Relaxed structures: Pnma GeS(100) on P21/c Bi2O3(010)

5 cells of GeS(100) on 2 of Bi2O3(010), with [01-1] along [100]; the film is strained by +3.1% and −1.5% in the plane and −0.3% along its normal. The learned potential PET-MAD placed the film on the substrate, for up to three pairs of terminations. DFT then relaxed up to 6 Å on each side of the interface, with the rest of the substrate held and the rest of the film rigid, and the same atoms of each slab alone.

The strained slab of Pnma GeS(100) alone (50 Ge and 50 S atoms), relaxed in r2SCAN+rVV10:
100
Lattice="5.8694 0 0 -0.1272 13.7384 0 0 0 38.4" pbc="T T F"
Ge 1.782 2.092 7.336
Ge 5.278 4.84 7.337
Ge 2.905 7.587 7.337
Ge 0.533 10.335 7.338
Ge 4.03 13.083 7.337
S 5.248 2.442 7.628
S 2.875 5.189 7.627
S 0.502 7.937 7.629
S 3.999 10.684 7.629
S 1.627 13.432 7.63
S 2.299 2.435 9.662
S 5.795 5.183 9.663
S 3.422 7.931 9.664
S 1.048 10.678 9.664
S 4.544 13.425 9.664
Ge 4.709 2.082 9.962
Ge 2.336 4.831 9.961
Ge -0.038 7.578 9.963
Ge 3.459 10.326 9.963
Ge 1.085 13.074 9.963
Ge 0.835 1.405 12.63
Ge 4.331 4.153 12.63
Ge 1.958 6.901 12.63
Ge 5.454 9.649 12.63
Ge 3.081 12.396 12.63
S 3.253 1.047 12.931
S 0.88 3.795 12.931
S 4.376 6.542 12.931
S 2.003 9.29 12.931
S 5.499 12.038 12.931
S 0.313 1.053 14.983
S 3.81 3.8 14.983
S 1.437 6.548 14.983
S 4.933 9.296 14.983
S 2.56 12.043 14.983
Ge 3.77 1.414 15.286
Ge 1.397 4.162 15.286
Ge 4.893 6.909 15.286
Ge 2.52 9.657 15.286
Ge 0.147 12.405 15.286
Ge 1.688 2.043 17.878
Ge 5.184 4.791 17.878
Ge 2.811 7.538 17.878
Ge 0.438 10.286 17.878
Ge 3.934 13.034 17.878
S 5.143 2.4 18.178
S 2.77 5.148 18.178
S 0.397 7.896 18.178
S 3.893 10.643 18.178
S 1.52 13.391 18.178
S 2.201 2.409 20.232
S 5.697 5.156 20.232
S 3.324 7.904 20.232
S 0.951 10.652 20.232
S 4.447 13.4 20.232
Ge 4.616 2.047 20.53
Ge 2.243 4.794 20.53
Ge 5.739 7.542 20.53
Ge 3.366 10.29 20.53
Ge 0.993 13.038 20.53
Ge 0.835 1.405 23.117
Ge 4.331 4.153 23.117
Ge 1.958 6.901 23.117
Ge 5.454 9.649 23.117
Ge 3.081 12.396 23.117
S 3.253 1.047 23.418
S 0.88 3.795 23.418
S 4.376 6.542 23.418
S 2.003 9.29 23.418
S 5.499 12.038 23.418
S 0.313 1.053 25.471
S 3.81 3.8 25.471
S 1.437 6.548 25.471
S 4.933 9.296 25.471
S 2.56 12.043 25.471
Ge 3.77 1.414 25.773
Ge 1.397 4.162 25.773
Ge 4.893 6.909 25.773
Ge 2.52 9.657 25.773
Ge 0.147 12.405 25.773
Ge 1.786 2.088 28.469
Ge 5.282 4.836 28.469
Ge 2.909 7.584 28.469
Ge 0.535 10.331 28.469
Ge 4.032 13.079 28.469
S 5.241 2.447 28.773
S 2.868 5.194 28.773
S 0.494 7.942 28.773
S 3.991 10.69 28.773
S 1.618 13.438 28.773
S 2.321 2.453 30.787
S 5.818 5.201 30.787
S 3.444 7.949 30.787
S 1.071 10.696 30.787
S 4.567 13.444 30.787
Ge 4.73 2.101 31.101
Ge 2.357 4.849 31.101
Ge -0.017 7.597 31.101
Ge 3.48 10.344 31.101
Ge 1.107 13.092 31.101
